Relaxed structures from a DFT study of Ge on Si's site at the Frank partial of interstitial type in Si (Fd-3m)

They can include metastable forms and reference structures, such as a clean host or a free molecule. Learned potentials proposed many of the starting structures, and made any amorphous part.

The defect in the dipole's cell (GeSi623), relaxed in r2SCAN:
624
Lattice="20.0514 -20.3168 -0.0005 20.2121 20.3168 -0.0013 0 0 15.3992" pbc="T T T"
Si 25.357 -12.39 0.02
Si 18.647 -9.759 0.018
Si 14.113 -9.167 0.003
Si 20.895 -9.01 0.039
Si 14.131 -6.775 0.042
Si 25.559 6.786 0.041
Si 18.796 9.021 0.038
Si 25.577 9.178 0.002
Si 21.044 9.771 0.017
Si 14.335 12.402 0.02
Si 25.372 -10.046 0.058
Si 27.656 -9.516 0.102
Si 27.652 -7.133 0.118
Si 20.919 -6.659 0.079
Si 29.916 -6.549 0.13
Si 23.198 -5.97 0.1
Si 16.365 -5.9 0.067
Si 23.24 -3.594 0.14
Si 16.379 -3.52 0.117
Si 11.798 -2.813 0.119
Si 18.656 -2.739 0.128
Si 21.031 2.75 0.128
Si 27.889 2.824 0.118
Si 23.309 3.531 0.117
Si 16.448 3.605 0.139
Si 23.324 5.912 0.066
Si 16.492 5.981 0.099
Si 9.776 6.564 0.131
Si 18.771 6.67 0.078
Si 12.039 7.147 0.119
Si 12.036 9.529 0.102
Si 14.32 10.059 0.058
Si 29.934 -4.15 0.175
Si 25.525 -2.884 0.167
Si 18.706 -0.366 0.192
Si 20.98 0.378 0.192
Si 14.162 2.896 0.167
Si 9.757 4.167 0.176
Si 25.507 -0.461 0.281
Si 14.172 0.474 0.279
Si 11.913 -0.295 0.424
Si 27.763 0.305 0.424
Si 8.303 -1.34 1.472
Si 31.405 1.367 1.505
Si 6.016 -1.136 1.597
Si 33.687 1.148 1.6
Si 19.751 -19.147 1.749
Si 35.855 -1.945 1.742
Si 33.747 -1.114 1.661
Si 5.957 1.125 1.655
Si 3.848 1.956 1.738
Si 37.816 1.979 1.731
Si 22.092 18.349 1.731
Si 19.946 19.158 1.749
Si 17.562 -15.996 1.835
Si 6.386 -4.769 1.84
Si 8.504 -3.636 1.839
Si 31.187 3.66 1.843
Si 33.308 4.784 1.84
Si 22.132 16.007 1.834
Si 24.119 -16.06 1.869
Si 19.757 -15.203 1.854
Si 13.08 -13.208 1.867
Si 26.442 -13.25 1.944
Si 19.754 -12.872 1.897
Si 15.263 -12.232 1.887
Si 21.988 -12.143 1.919
Si 15.271 -9.875 1.925
Si 10.807 -9.578 1.891
Si 17.499 -9.019 1.946
Si 10.854 -7.198 1.887
Si 33.332 -4.733 1.899
Si 35.627 -4.245 1.868
Si 6.363 4.741 1.897
Si 28.837 7.209 1.886
Si 22.192 9.031 1.945
Si 28.884 9.588 1.89
Si 24.421 9.887 1.924
Si 17.705 12.155 1.918
Si 24.43 12.245 1.886
Si 19.939 12.884 1.896
Si 26.613 13.221 1.865
Si 13.251 13.259 1.946
Si 19.937 15.215 1.853
Si 28.739 -10.436 2.03
Si 22.009 -9.808 1.961
Si 24.284 -9.18 1.985
Si 30.999 -7.487 2.04
Si 24.306 -6.816 2.021
Si 17.516 -6.657 1.988
Si 26.586 -6.197 2.046
Si 12.975 -6.034 1.97
Si 19.778 -5.882 2.007
Si 12.965 -3.596 2.034
Si 19.809 -3.518 2.049
Si 15.225 -2.737 2.049
Si 24.463 2.748 2.049
Si 19.879 3.53 2.049
Si 26.724 3.607 2.034
Si 19.912 5.894 2.006
Si 26.715 6.045 1.969
Si 13.105 6.211 2.047
Si 22.174 6.669 1.987
Si 15.385 6.829 2.021
Si 8.693 7.501 2.041
Si 15.408 9.192 1.985
Si 17.683 9.82 1.96
Si 10.953 10.45 2.03
Si 26.622 -3.789 2.082
Si 28.9 -3.143 2.135
Si 22.096 -2.787 2.068
Si 22.118 -0.41 2.126
Si 17.567 0.422 2.124
Si 17.591 2.799 2.067
Si 10.791 3.158 2.135
Si 13.069 3.803 2.082
Si 15.301 -0.341 2.176
Si 24.382 0.353 2.179
Si 28.812 -0.704 2.423
Si 10.877 0.72 2.424
Si 8.829 -0.069 3.335
Si 30.862 0.08 3.344
Si 5.04 -1.928 3.544
Si 34.662 1.938 3.547
Si 32.538 -1.584 3.575
Si 2.885 -1.159 3.647
Si 36.816 1.17 3.648
Si 7.157 1.596 3.575
Si 20.763 -18.343 3.678
Si 36.854 -1.143 3.665
Si 2.849 1.154 3.662
Si 18.938 18.354 3.68
Si 20.833 -16 3.774
Si 23.049 -15.262 3.796
Si 16.467 -15.229 3.766
Si 16.43 -12.908 3.808
Si 23.078 -12.948 3.841
Si 18.643 -12.1 3.826
Si 11.953 -10.235 3.817
Si 9.706 -6.543 3.802
Si 5.183 -4.217 3.756
Si 9.727 -4.152 3.787
Si 32.248 -3.87 3.818
Si 7.446 3.882 3.819
Si 29.962 4.168 3.791
Si 34.511 4.227 3.754
Si 29.984 6.557 3.803
Si 32.12 7.717 3.795
Si 27.738 10.247 3.815
Si 21.05 12.111 3.825
Si 27.783 12.611 3.794
Si 23.263 12.919 3.807
Si 16.615 12.96 3.841
Si 23.227 15.241 3.765
Si 16.645 15.273 3.796
Si 18.862 16.012 3.774
Si 25.357 -12.39 3.87
Si 25.372 -10.046 3.908
Si 18.647 -9.759 3.868
Si 14.114 -9.167 3.853
Si 20.896 -9.009 3.889
Si 14.131 -6.775 3.892
Si 20.92 -6.658 3.928
Si 23.199 -5.969 3.949
Si 16.365 -5.9 3.917
Si 23.324 5.912 3.916
Si 16.492 5.981 3.949
Si 18.771 6.67 3.928
Si 25.559 6.786 3.891
Si 18.796 9.021 3.888
Si 25.577 9.178 3.852
Si 21.044 9.771 3.867
Si 14.32 10.058 3.908
Si 14.336 12.401 3.871
Si 27.656 -9.516 3.952
Si 27.652 -7.133 3.968
Si 29.916 -6.551 3.98
Si 29.935 -4.153 4.025
Si 23.241 -3.593 3.989
Si 16.379 -3.52 3.967
Si 25.527 -2.883 4.016
Si 11.798 -2.813 3.969
Si 18.656 -2.739 3.978
Si 18.705 -0.366 4.042
Si 20.979 0.378 4.042
Si 21.031 2.75 3.978
Si 27.892 2.826 3.969
Si 14.162 2.896 4.017
Si 23.309 3.531 3.967
Si 16.448 3.605 3.989
Si 9.757 4.167 4.026
Si 9.776 6.564 3.981
Si 12.039 7.147 3.968
Si 12.036 9.529 3.952
Si 25.515 -0.461 4.128
Si 14.172 0.474 4.129
Si 11.913 -0.295 4.274
Si 27.776 0.307 4.274
Si 8.304 -1.34 5.322
Si 31.392 1.352 5.326
Si 6.017 -1.136 5.447
Si 33.68 1.147 5.447
Si 33.739 -1.114 5.505
Si 5.957 1.125 5.505
Si 19.754 -19.147 5.6
Si 35.849 -1.945 5.587
Si 3.848 1.956 5.588
Si 37.82 1.98 5.582
Si 22.094 18.348 5.582
Si 19.948 19.158 5.6
Si 24.119 -16.06 5.718
Si 17.563 -15.995 5.685
Si 19.757 -15.203 5.703
Si 13.079 -13.211 5.717
Si 19.754 -12.872 5.747
Si 15.262 -12.233 5.737
Si 10.807 -9.577 5.741
Si 10.854 -7.198 5.737
Si 6.387 -4.769 5.69
Si 33.331 -4.729 5.746
Si 35.626 -4.245 5.718
Si 8.504 -3.636 5.689
Si 31.188 3.648 5.689
Si 6.363 4.741 5.747
Si 33.307 4.78 5.689
Si 28.836 7.211 5.737
Si 28.884 9.59 5.74
Si 24.43 12.245 5.736
Si 19.939 12.883 5.746
Si 26.613 13.222 5.715
Si 19.938 15.215 5.703
Si 22.133 16.007 5.684
Si 26.442 -13.249 5.794
Si 21.988 -12.143 5.769
Si 15.271 -9.876 5.775
Si 22.009 -9.808 5.81
Si 24.284 -9.18 5.835
Si 17.499 -9.019 5.796
Si 17.516 -6.657 5.838
Si 12.975 -6.034 5.82
Si 26.715 6.046 5.819
Si 22.174 6.669 5.837
Si 22.192 9.031 5.795
Si 15.408 9.192 5.835
Si 17.683 9.82 5.81
Si 24.421 9.887 5.773
Si 17.705 12.155 5.768
Si 13.251 13.262 5.794
Si 28.739 -10.436 5.88
Si 30.999 -7.487 5.89
Si 24.306 -6.816 5.871
Si 26.586 -6.197 5.896
Si 19.778 -5.882 5.857
Si 26.622 -3.79 5.931
Si 12.965 -3.596 5.884
Si 19.81 -3.518 5.899
Si 22.097 -2.787 5.917
Si 15.225 -2.737 5.899
Si 24.464 2.749 5.899
Si 17.591 2.799 5.917
Si 19.879 3.53 5.898
Si 26.724 3.608 5.884
Si 13.069 3.803 5.932
Si 19.912 5.894 5.856
Si 13.105 6.211 5.897
Si 15.385 6.829 5.871
Si 8.693 7.501 5.891
Si 10.953 10.449 5.88
Si 28.901 -3.145 5.984
Si 22.121 -0.41 5.974
Si 15.3 -0.341 6.026
Si 17.566 0.422 5.974
Si 24.387 0.353 6.026
Si 10.791 3.158 5.985
Si 28.814 -0.706 6.274
Si 10.877 0.72 6.274
Si 8.829 -0.07 7.185
Si 30.865 0.08 7.185
Si 5.042 -1.928 7.394
Si 32.539 -1.585 7.424
Si 7.156 1.596 7.425
Si 34.658 1.938 7.393
Si 20.766 -18.342 7.528
Si 2.888 -1.159 7.496
Si 36.848 -1.143 7.512
Si 2.851 1.154 7.512
Si 36.813 1.17 7.495
Si 18.934 18.354 7.528
Si 20.834 -16 7.624
Si 23.05 -15.261 7.646
Si 16.467 -15.229 7.616
Si 5.184 -4.217 7.605
Si 9.727 -4.152 7.637
Si 29.965 4.165 7.637
Si 34.511 4.228 7.604
Si 32.121 7.717 7.645
Si 27.783 12.612 7.644
Si 23.228 15.24 7.615
Si 16.645 15.273 7.646
Si 18.862 16.012 7.623
Si 16.43 -12.908 7.658
Si 23.079 -12.948 7.691
Si 25.358 -12.39 7.72
Si 18.642 -12.099 7.676
Si 11.953 -10.236 7.667
Si 18.647 -9.759 7.717
Si 14.114 -9.167 7.703
Si 20.896 -9.009 7.738
Si 14.131 -6.775 7.742
Si 9.706 -6.543 7.652
Si 32.248 -3.87 7.668
Si 7.445 3.882 7.669
Si 29.985 6.555 7.651
Si 25.558 6.787 7.741
Si 18.796 9.021 7.738
Si 25.577 9.179 7.702
Si 21.044 9.77 7.717
Si 27.738 10.248 7.666
Si 21.05 12.111 7.675
Si 14.335 12.402 7.72
Si 23.263 12.919 7.657
Si 16.614 12.96 7.69
Si 25.372 -10.046 7.758
Si 27.656 -9.516 7.802
Si 27.652 -7.133 7.818
Si 20.92 -6.658 7.778
Si 29.916 -6.551 7.83
Si 23.198 -5.969 7.799
Si 16.365 -5.9 7.766
Si 23.241 -3.593 7.839
Si 16.379 -3.52 7.817
Si 11.798 -2.813 7.819
Si 18.656 -2.739 7.827
Si 21.031 2.75 7.827
Si 27.893 2.826 7.818
Si 23.309 3.531 7.816
Si 16.448 3.605 7.839
Si 23.324 5.912 7.765
Si 16.492 5.981 7.799
Si 9.776 6.564 7.831
Si 18.771 6.67 7.778
Si 12.039 7.146 7.818
Si 12.036 9.529 7.802
Si 14.32 10.059 7.758
Si 29.935 -4.154 7.874
Si 25.527 -2.883 7.866
Si 18.705 -0.366 7.891
Si 20.98 0.378 7.89
Si 14.162 2.896 7.867
Si 9.757 4.167 7.876
Si 25.516 -0.461 7.978
Si 14.172 0.474 7.979
Si 11.912 -0.295 8.124
Si 27.777 0.308 8.123
Si 8.304 -1.34 9.172
Si 31.393 1.352 9.168
Si 6.017 -1.136 9.297
Si 33.681 1.147 9.296
Si 19.754 -19.147 9.448
Si 35.849 -1.945 9.437
Si 33.739 -1.114 9.354
Si 5.957 1.125 9.355
Si 3.848 1.956 9.438
Si 37.821 1.98 9.429
Si 22.095 18.348 9.43
Si 19.949 19.158 9.446
Si 17.563 -15.995 9.535
Si 6.387 -4.769 9.54
Si 8.504 -3.636 9.539
Si 31.188 3.648 9.538
Si 33.307 4.78 9.538
Si 22.133 16.007 9.534
Si 24.119 -16.06 9.568
Si 19.757 -15.203 9.553
Si 13.079 -13.211 9.566
Si 26.442 -13.25 9.644
Si 19.754 -12.872 9.597
Si 15.262 -12.234 9.587
Si 21.988 -12.143 9.619
Si 15.27 -9.876 9.625
Si 10.807 -9.577 9.59
Si 17.499 -9.019 9.646
Si 10.854 -7.198 9.587
Si 33.33 -4.729 9.596
Si 35.626 -4.245 9.568
Si 6.363 4.741 9.597
Si 28.836 7.211 9.585
Si 22.192 9.031 9.645
Si 28.884 9.589 9.589
Si 24.42 9.888 9.624
Si 17.705 12.155 9.618
Si 24.43 12.245 9.586
Si 19.939 12.884 9.596
Si 26.613 13.222 9.565
Si 13.25 13.262 9.644
Si 19.938 15.215 9.552
Si 28.739 -10.436 9.73
Si 22.009 -9.808 9.66
Si 24.284 -9.18 9.685
Si 30.998 -7.488 9.739
Si 24.305 -6.817 9.72
Si 17.516 -6.658 9.687
Si 26.585 -6.198 9.746
Si 12.975 -6.034 9.67
Si 19.777 -5.882 9.706
Si 12.965 -3.596 9.734
Si 19.809 -3.518 9.748
Si 15.225 -2.737 9.749
Si 24.463 2.749 9.748
Si 19.879 3.53 9.748
Si 26.724 3.609 9.732
Si 19.912 5.894 9.706
Si 26.715 6.046 9.669
Si 13.105 6.21 9.746
Si 22.174 6.669 9.687
Si 15.385 6.829 9.721
Si 8.693 7.501 9.741
Si 15.408 9.192 9.684
Si 17.683 9.82 9.66
Si 10.953 10.449 9.73
Si 26.621 -3.79 9.781
Si 28.899 -3.145 9.833
Si 22.096 -2.787 9.766
Si 22.119 -0.41 9.822
Si 17.566 0.422 9.823
Si 17.591 2.799 9.767
Si 10.791 3.158 9.835
Si 13.069 3.803 9.782
Si 15.301 -0.341 9.876
Si 24.383 0.353 9.873
Si 28.812 -0.706 10.122
Si 10.877 0.72 10.123
Si 8.829 -0.069 11.035
Si 30.865 0.081 11.027
Si 5.04 -1.928 11.244
Si 34.664 1.938 11.24
Si 32.538 -1.585 11.273
Si 2.885 -1.159 11.346
Si 36.818 1.17 11.342
Si 7.157 1.596 11.275
Si 20.763 -18.343 11.378
Si 36.854 -1.143 11.358
Si 2.849 1.154 11.362
Si 18.939 18.354 11.375
Si 20.833 -16 11.474
Si 23.049 -15.262 11.496
Si 16.467 -15.23 11.465
Si 16.43 -12.908 11.508
Si 23.078 -12.948 11.541
Si 18.642 -12.1 11.525
Si 11.953 -10.236 11.516
Si 9.706 -6.543 11.502
Si 5.183 -4.217 11.455
Si 9.727 -4.152 11.487
Si 32.247 -3.871 11.518
Si 7.446 3.882 11.519
Si 29.963 4.166 11.484
Si 34.512 4.227 11.453
Si 29.984 6.556 11.5
Si 32.12 7.717 11.494
Si 27.738 10.246 11.516
Si 21.05 12.111 11.525
Si 27.783 12.611 11.494
Si 23.263 12.919 11.507
Si 16.615 12.96 11.54
Si 23.227 15.241 11.465
Si 16.645 15.274 11.496
Si 18.862 16.012 11.473
Si 25.357 -12.39 11.569
Si 25.371 -10.047 11.607
Si 18.647 -9.759 11.567
Si 14.114 -9.167 11.552
Si 20.895 -9.01 11.588
Si 14.131 -6.775 11.591
Si 20.919 -6.659 11.628
Si 23.198 -5.97 11.649
Si 16.365 -5.9 11.616
Si 23.324 5.912 11.615
Si 16.492 5.981 11.649
Si 18.771 6.67 11.628
Si 25.559 6.786 11.59
Si 18.796 9.021 11.588
Si 25.577 9.178 11.551
Si 21.044 9.771 11.567
Si 14.32 10.058 11.607
Si 14.336 12.401 11.568
Si 27.655 -9.516 11.651
Si 27.651 -7.134 11.668
Si 29.915 -6.552 11.679
Si 29.934 -4.155 11.723
Si 23.24 -3.594 11.688
Si 16.379 -3.52 11.667
Si 25.525 -2.884 11.715
Si 11.797 -2.813 11.669
Si 18.656 -2.739 11.677
Si 18.706 -0.366 11.741
Si 20.98 0.378 11.74
Si 21.031 2.75 11.677
Si 27.89 2.827 11.667
Si 14.162 2.896 11.716
Si 23.309 3.531 11.666
Si 16.448 3.605 11.689
Si 9.757 4.167 11.726
Si 9.776 6.564 11.681
Si 12.039 7.147 11.668
Si 12.036 9.529 11.652
Si 25.509 -0.462 11.825
Si 14.172 0.474 11.828
Si 11.913 -0.295 11.974
Si 27.766 0.309 11.965
Si 8.303 -1.34 13.022
Si 31.404 1.365 12.995
Si 6.016 -1.136 13.147
Si 33.684 1.147 13.14
Si 33.747 -1.115 13.198
Si 5.956 1.125 13.205
Si 19.752 -19.147 13.299
Si 35.856 -1.945 13.282
Si 3.847 1.956 13.288
Si 37.817 1.979 13.28
Si 22.092 18.349 13.281
Si 19.946 19.158 13.298
Si 24.119 -16.06 13.418
Si 17.562 -15.996 13.385
Si 19.756 -15.204 13.403
Si 13.08 -13.209 13.416
Si 19.753 -12.872 13.446
Si 15.262 -12.233 13.436
Si 10.806 -9.578 13.44
Si 10.854 -7.198 13.437
Si 6.386 -4.769 13.39
Si 33.331 -4.732 13.445
Si 35.626 -4.244 13.417
Si 8.504 -3.636 13.389
Si 31.189 3.653 13.384
Si 6.363 4.741 13.447
Si 33.307 4.782 13.387
Si 28.837 7.209 13.436
Si 28.885 9.588 13.439
Si 24.43 12.245 13.436
Si 19.939 12.884 13.446
Si 26.613 13.221 13.415
Si 19.938 15.215 13.402
Si 22.132 16.007 13.384
Si 26.442 -13.25 13.494
Si 21.988 -12.144 13.468
Si 15.271 -9.876 13.474
Si 22.008 -9.809 13.51
Si 24.283 -9.181 13.535
Si 17.499 -9.019 13.496
Si 17.515 -6.657 13.537
Si 12.975 -6.034 13.52
Si 26.715 6.045 13.519
Si 22.174 6.669 13.536
Si 22.192 9.031 13.495
Si 15.408 9.192 13.534
Si 17.683 9.82 13.51
Si 24.421 9.887 13.473
Si 17.705 12.155 13.468
Si 13.251 13.26 13.492
Si 28.739 -10.436 13.58
Si 30.999 -7.487 13.589
Si 24.303 -6.818 13.57
Si 26.583 -6.2 13.596
Si 19.777 -5.882 13.556
Si 26.617 -3.793 13.631
Si 12.965 -3.596 13.584
Si 19.809 -3.518 13.598
Si 22.097 -2.787 13.617
Si 15.225 -2.737 13.599
Si 24.463 2.749 13.598
Si 17.592 2.799 13.617
Si 19.879 3.53 13.598
Si 26.723 3.608 13.583
Si 13.069 3.803 13.632
Si 19.912 5.894 13.556
Si 13.106 6.21 13.596
Si 15.385 6.829 13.57
Si 8.693 7.501 13.591
Si 10.953 10.45 13.58
Si 28.895 -3.149 13.681
Si 22.119 -0.41 13.673
Si 15.301 -0.341 13.726
Si 17.567 0.422 13.673
Si 24.384 0.353 13.725
Si 10.791 3.158 13.685
Si 28.771 -0.717 13.966
Si 10.877 0.72 13.973
Si 8.828 -0.07 14.884
Ge 30.861 0.074 14.891
Si 5.04 -1.927 15.094
Si 32.575 -1.605 15.125
Si 7.156 1.596 15.125
Si 34.654 1.94 15.091
Si 20.763 -18.343 15.228
Si 2.885 -1.159 15.196
Si 36.847 -1.143 15.211
Si 2.849 1.154 15.212
Si 36.809 1.171 15.194
Si 18.933 18.355 15.227
Si 20.833 -16 15.323
Si 23.049 -15.262 15.346
Si 16.466 -15.23 15.315
Si 5.183 -4.217 15.305
Si 9.727 -4.152 15.337
Si 29.964 4.16 15.336
Si 34.509 4.229 15.303
Si 32.12 7.716 15.344
Si 27.783 12.611 15.344
Si 23.227 15.241 15.314
Si 16.645 15.274 15.345
Si 18.861 16.013 15.323
Si 16.429 -12.908 15.357
Si 23.078 -12.948 15.39
Si 18.642 -12.1 15.375
Si 11.953 -10.236 15.366
Si 9.706 -6.543 15.352
Si 32.249 -3.88 15.369
Si 7.445 3.882 15.368
Si 29.985 6.552 15.35
Si 27.738 10.246 15.365
Si 21.05 12.111 15.374
Si 23.263 12.919 15.356
Si 16.614 12.96 15.39
